Relaxed surfaces of WSi (P213)

Miller indices refer to the conventional cell with roughly a = 4.8 Å. A slab's termination, or an adsorbate's site, needn't be the most stable one. Unless it was free, the lattice is the bulk crystal's, which may come from another functional.

A (110) slab with F added as an adsorbate (FSi24W24), relaxed in r2SCAN with the first 24 atoms held:
49
Lattice="4.8604 6.8737 0 -4.8604 6.8737 0 0 0 24.675" pbc="T T F"
Si -2.821 7.447 5.987
Si 2.039 7.447 5.987
Si 0.708 5.624 6.724
Si 0.708 12.498 6.724
W -0.425 0.987 6.955
W -0.425 7.861 6.955
W -1.762 5.266 7.591
W 3.098 5.266 7.591
W 0.561 3.401 7.848
W 0.561 10.275 7.848
Si -1.798 2.782 8.28
Si -1.798 9.656 8.28
W -3.176 7.652 8.553
W 1.685 7.652 8.553
Si -0.79 6.897 9.227
Si 4.071 6.897 9.227
Si -3.198 5.133 9.562
Si 1.662 5.133 9.562
W -0.694 4.313 10.173
W -0.694 11.186 10.173
Si 0.746 2.37 10.305
Si 0.746 9.243 10.305
W -1.769 8.635 10.991
W 3.091 8.635 10.991
W -4.197 6.827 11.188
W 0.651 6.826 11.184
Si -1.682 6.224 11.89
Si 3.171 6.228 11.865
W 1.724 4.286 12.004
W 1.742 11.147 11.998
Si -0.777 3.468 12.616
Si -0.783 10.344 12.595
Si 1.629 8.555 12.933
Si -3.219 8.559 12.957
W 4.106 7.825 13.632
W -0.761 7.83 13.665
Si 0.605 12.68 13.818
Si 0.602 5.813 13.895
W -1.908 5.172 14.341
W 2.969 5.186 14.309
W 0.668 3.321 14.581
W 0.635 10.171 14.558
W 2.003 7.613 15.215
W -2.834 7.611 15.271
Si -1.713 2.925 15.389
Si -1.758 9.873 15.451
Si -0.378 1.167 16.202
Si -0.304 8.227 16.23
F -2.385 5.878 16.32

A (110) slab with F added as an adsorbate (FSi24W24), relaxed in r2SCAN with the first 24 atoms held:
49
Lattice="4.8604 6.8737 0 -4.8604 6.8737 0 0 0 24.675" pbc="T T F"
Si -2.821 7.447 5.987
Si 2.039 7.447 5.987
Si 0.708 5.624 6.724
Si 0.708 12.498 6.724
W -0.425 0.987 6.955
W -0.425 7.861 6.955
W -1.762 5.266 7.591
W 3.098 5.266 7.591
W 0.561 3.401 7.848
W 0.561 10.275 7.848
Si -1.798 2.782 8.28
Si -1.798 9.656 8.28
W -3.176 7.652 8.553
W 1.685 7.652 8.553
Si -0.79 6.897 9.227
Si 4.071 6.897 9.227
Si -3.198 5.133 9.562
Si 1.662 5.133 9.562
W -0.694 4.313 10.173
W -0.694 11.186 10.173
Si 0.746 2.37 10.305
Si 0.746 9.243 10.305
W -1.769 8.635 10.991
W 3.091 8.635 10.991
W -4.192 6.836 11.178
W 0.679 6.831 11.203
Si -1.69 6.216 11.838
Si 3.19 6.225 11.864
W 1.742 4.289 12.005
W 1.731 11.168 12.023
Si -0.757 3.47 12.627
Si -0.773 10.325 12.625
Si -3.197 8.568 12.949
Si 1.655 8.609 12.956
W -0.705 7.782 13.536
W 4.116 7.815 13.609
Si 0.637 5.775 13.927
Si 0.648 12.703 13.993
W -1.866 5.221 14.312
W 3.006 5.171 14.311
W 0.711 3.282 14.62
W 0.6 10.207 14.63
W 2.02 7.616 15.205
W -2.85 7.722 15.232
Si -1.726 2.98 15.396
Si -1.806 10.089 15.928
Si -0.423 8.129 16.048
Si -0.398 1.118 16.17
F -1.92 10.55 17.476
